Relaxed structures: Fm-3m YSe(100) on Pmn21 Cu2ZnSiS4(010)

8 cells of YSe(100) on 3 of Cu2ZnSiS4(010), with [01-3] along [101]; the film is strained by +4.8% and −3.6% in the plane and +0.1% along its normal. The learned potential PET-MAD placed the film on the substrate, for up to three pairs of terminations. DFT then relaxed up to 6 Å on each side of the interface, with the rest of the substrate held and the rest of the film rigid, and the same atoms of each slab alone.

The interface (36 Cu, 72 S, 40 Se, 18 Si, 40 Y and 18 Zn atoms), relaxed in r2SCAN+rVV10:
224
Lattice="6.0986 7.283 0 -12.1971 7.283 0 0 0 44.8" pbc="T T F"
S 0.712 1.728 6.688
S -5.385 5.562 6.686
S 0.714 5.562 6.686
S -5.386 9.011 6.688
S 0.712 9.011 6.688
S -5.385 12.845 6.686
Cu -3.313 5.462 7.38
Cu 2.786 5.462 7.38
Cu -9.411 9.102 7.377
Cu -3.312 9.102 7.377
Cu 2.787 9.102 7.377
Cu -3.313 12.745 7.38
S -8.183 7.283 7.706
S -2.085 7.283 7.706
S 4.014 7.283 7.706
Si -12.122 7.286 7.771
Si -6.024 7.286 7.771
Si 0.075 7.286 7.771
Zn -5.965 3.647 7.909
Zn 0.134 3.647 7.909
Zn -5.965 10.93 7.909
S -2.246 3.641 8.049
S -8.345 10.924 8.049
S -2.246 10.924 8.049
S -11.442 7.287 9.821
S -5.343 7.287 9.821
S 0.755 7.287 9.821
Zn -9.102 7.285 9.867
Zn -3.004 7.285 9.867
Zn 3.095 7.285 9.867
Si -3.001 3.643 10.049
Si -9.099 10.927 10.049
Si -3.001 10.927 10.049
S -5.14 3.643 10.091
S 0.959 3.643 10.091
S -5.14 10.926 10.091
Cu -0.006 1.79 11.005
Cu -6.105 5.499 11.003
Cu -0.006 5.499 11.003
Cu -6.104 9.073 11.005
Cu -0.006 9.073 11.005
Cu -6.105 12.782 11.003
S -2.27 1.902 11.068
S -8.369 5.387 11.067
S -2.27 5.387 11.067
S 3.828 5.387 11.067
S -8.369 9.184 11.068
S -2.27 9.184 11.068
S 0.771 1.729 13.166
Cu -3.067 1.84 13.209
Cu -3.067 5.443 13.209
Cu 3.031 5.443 13.209
S -5.328 5.554 13.166
S 0.771 5.554 13.166
S -5.328 9.012 13.166
S 0.771 9.012 13.166
Cu -9.166 9.123 13.209
Cu -3.067 9.123 13.209
Cu -3.067 12.726 13.209
S -5.328 12.837 13.166
S -8.194 7.283 14.149
S -2.095 7.283 14.149
S 4.004 7.283 14.149
Si -12.152 7.283 14.212
Si -6.053 7.283 14.212
Si 0.045 7.283 14.212
Zn -6.061 3.642 14.331
Zn 0.038 3.642 14.331
Zn -6.061 10.925 14.331
S -2.297 3.642 14.38
S -8.395 10.925 14.38
S -2.297 10.925 14.38
S -11.445 7.283 16.226
S -5.346 7.283 16.226
S 0.752 7.283 16.226
Zn -9.11 7.283 16.275
Zn -3.012 7.283 16.275
Zn 3.087 7.283 16.275
Si -3.004 3.642 16.393
Si -9.103 10.925 16.393
Si -3.004 10.925 16.393
S -5.144 3.642 16.457
S 0.954 3.641 16.457
S -5.144 10.925 16.457
Cu -0.018 1.802 17.396
S -2.279 1.913 17.44
S -8.377 5.371 17.44
S -2.279 5.37 17.44
S 3.82 5.37 17.44
Cu -6.117 5.481 17.396
Cu -0.018 5.481 17.396
Cu -6.117 9.085 17.396
Cu -0.018 9.085 17.396
S -8.377 9.195 17.44
S -2.279 9.195 17.44
Cu -6.117 12.764 17.396
S 0.807 5.525 19.538
S 0.775 1.734 19.558
Cu -3.121 5.445 19.555
Cu 3.072 5.447 19.611
S -5.364 5.57 19.56
S -5.365 9.046 19.574
S 0.782 8.999 19.552
Cu -9.165 9.147 19.601
Cu -3.104 9.137 19.572
Cu 3.035 9.087 19.585
S -5.361 12.823 19.599
Cu -3.103 12.772 19.574
S -2.065 7.275 20.383
S -2.274 3.656 20.646
Si 0.071 7.245 20.576
S -8.241 7.296 20.571
Si -6.104 7.313 20.594
S 4.018 7.293 20.573
Zn 0.063 3.634 20.738
Si -12.125 7.297 20.663
S -2.355 10.943 20.721
Zn -0.021 10.913 20.674
S -8.396 10.929 20.82
Zn -6.058 10.939 20.855
Zn -3.04 7.229 22.433
Si -2.961 3.665 22.648
S 0.788 7.157 22.615
S -5.352 7.375 22.602
S -11.472 7.218 22.727
Zn -9.142 7.234 22.726
Zn 3.145 7.31 22.709
S -5.117 3.597 22.792
Si 3.047 3.694 22.824
Si -2.973 10.843 22.77
S 0.897 3.624 22.904
S -5.123 10.927 23.034
Cu -0.142 9.053 23.248
Cu -6.165 5.455 23.298
S -2.284 9.04 23.65
S -2.371 5.401 23.719
S -2.233 2.029 23.781
S -8.282 5.291 23.822
S -8.408 9.196 23.831
Cu -0.098 5.424 23.93
S 3.725 5.404 23.907
Cu 0.031 1.736 23.992
Cu -6.12 9.116 23.994
Cu -6.03 12.773 24.226
Se 0.842 2.529 26.323
Se -0.56 6.269 26.331
Se -5.892 8.107 26.297
Se -4.527 4.38 26.44
Y -1.876 3.407 26.488
Y 2.072 5.254 26.54
Y -4.849 11.024 26.491
Y -7.182 5.3 26.621
Se -9.741 6.358 26.635
Y 5.821 7.053 26.637
Se 3.112 7.962 26.598
Y -8.657 8.982 26.64
Y -3.242 7.095 26.668
Y 0.473 8.985 26.735
Se -2.224 9.906 26.671
Se -7.544 11.594 26.749
Y 0.867 2.572 29.323
Y -0.683 6.19 29.304
Y -5.972 8.038 29.314
Se -1.809 3.461 29.38
Y -4.451 4.451 29.355
Se 1.989 5.3 29.416
Y 3.134 8.019 29.45
Se -4.846 10.78 29.394
Se -7.121 5.346 29.457
Y -9.814 6.229 29.456
Se 5.82 7.146 29.464
Se -3.306 7.178 29.458
Se -8.647 8.964 29.475
Se 0.49 8.96 29.484
Y -2.143 9.928 29.469
Y -7.505 11.719 29.507
Se 0.866 2.593 32.309
Y -1.802 3.503 32.309
Se -4.47 4.414 32.309
Y -7.138 5.324 32.309
Y 2.01 5.324 32.309
Se -9.806 6.234 32.309
Se -0.658 6.234 32.309
Y -3.326 7.145 32.309
Y 5.821 7.145 32.309
Se -5.995 8.055 32.309
Se 3.153 8.055 32.309
Y -8.663 8.965 32.309
Y 0.485 8.965 32.309
Se -2.183 9.876 32.309
Y -4.851 10.786 32.309
Se -7.519 11.697 32.309
Se -1.802 3.504 35.1
Se -7.139 5.325 35.1
Se 2.009 5.325 35.1
Se -3.327 7.145 35.1
Se 5.821 7.145 35.1
Se -8.663 8.966 35.1
Se 0.484 8.966 35.1
Se -4.852 10.787 35.1
Y 0.867 2.591 35.238
Y -4.469 4.412 35.238
Y -9.805 6.232 35.238
Y -0.657 6.232 35.238
Y -5.994 8.053 35.238
Y 3.154 8.053 35.238
Y -2.182 9.874 35.238
Y -7.518 11.695 35.238
Y -1.801 3.505 37.819
Y -7.137 5.326 37.819
Y 2.011 5.325 37.819
Y -3.325 7.146 37.819
Y 5.823 7.146 37.819
Y -8.662 8.967 37.819
Y 0.486 8.967 37.819
Y -4.85 10.788 37.819
Se 0.867 2.595 38.207
Se -4.47 4.416 38.207
Se -9.806 6.237 38.207
Se -0.658 6.237 38.207
Se -5.994 8.058 38.207
Se 3.154 8.058 38.207
Se -2.182 9.878 38.207
Se -7.519 11.699 38.207

The strained slab of Fm-3m YSe(100) alone (40 Se and 40 Y atoms), relaxed in r2SCAN+rVV10:
80
Lattice="6.0986 7.283 0 -12.1971 7.283 0 0 0 25.6" pbc="T T F"
Se 0.8 2.643 6.814
Se -4.536 4.464 6.814
Se -9.872 6.285 6.814
Se -0.724 6.285 6.814
Se -6.06 8.106 6.814
Se 3.087 8.106 6.814
Se -2.249 9.926 6.814
Se -7.585 11.747 6.814
Y -1.868 3.554 7.269
Y -7.204 5.375 7.269
Y 1.944 5.375 7.269
Y -3.392 7.195 7.269
Y 5.756 7.195 7.269
Y -8.728 9.016 7.269
Y 0.419 9.016 7.269
Y -4.917 10.837 7.269
Y 0.801 2.643 9.781
Y -4.536 4.464 9.781
Y -9.872 6.285 9.781
Y -0.724 6.285 9.781
Y -6.06 8.105 9.781
Y 3.088 8.105 9.781
Y -2.249 9.926 9.781
Y -7.585 11.747 9.781
Se -1.867 3.554 10.011
Se -7.204 5.374 10.011
Se 1.944 5.374 10.011
Se -3.392 7.195 10.011
Se 5.756 7.195 10.011
Se -8.728 9.016 10.011
Se 0.419 9.016 10.011
Se -4.917 10.836 10.011
Se 0.801 2.644 12.804
Y -1.867 3.554 12.804
Se -4.535 4.464 12.804
Y -7.204 5.375 12.804
Y 1.944 5.375 12.804
Se -9.872 6.285 12.804
Se -0.724 6.285 12.804
Y -3.392 7.196 12.804
Y 5.756 7.195 12.804
Se -6.06 8.106 12.804
Se 3.088 8.106 12.804
Y -8.728 9.016 12.804
Y 0.42 9.016 12.804
Se -2.248 9.927 12.804
Y -4.916 10.837 12.804
Se -7.585 11.747 12.804
Se -1.868 3.555 15.595
Se -7.204 5.375 15.595
Se 1.944 5.375 15.595
Se -3.392 7.196 15.595
Se 5.755 7.196 15.595
Se -8.729 9.017 15.595
Se 0.419 9.017 15.595
Se -4.917 10.838 15.595
Y 0.802 2.642 15.732
Y -4.534 4.462 15.732
Y -9.871 6.283 15.732
Y -0.723 6.283 15.732
Y -6.059 8.104 15.732
Y 3.089 8.104 15.732
Y -2.247 9.925 15.732
Y -7.584 11.745 15.732
Y -1.866 3.556 18.314
Y -7.202 5.376 18.314
Y 1.946 5.376 18.314
Y -3.391 7.197 18.314
Y 5.757 7.197 18.314
Y -8.727 9.018 18.314
Y 0.421 9.018 18.314
Y -4.915 10.839 18.314
Se 0.801 2.646 18.702
Se -4.535 4.467 18.702
Se -9.871 6.288 18.702
Se -0.723 6.288 18.702
Se -6.059 8.108 18.702
Se 3.088 8.108 18.702
Se -2.248 9.929 18.702
Se -7.584 11.75 18.702
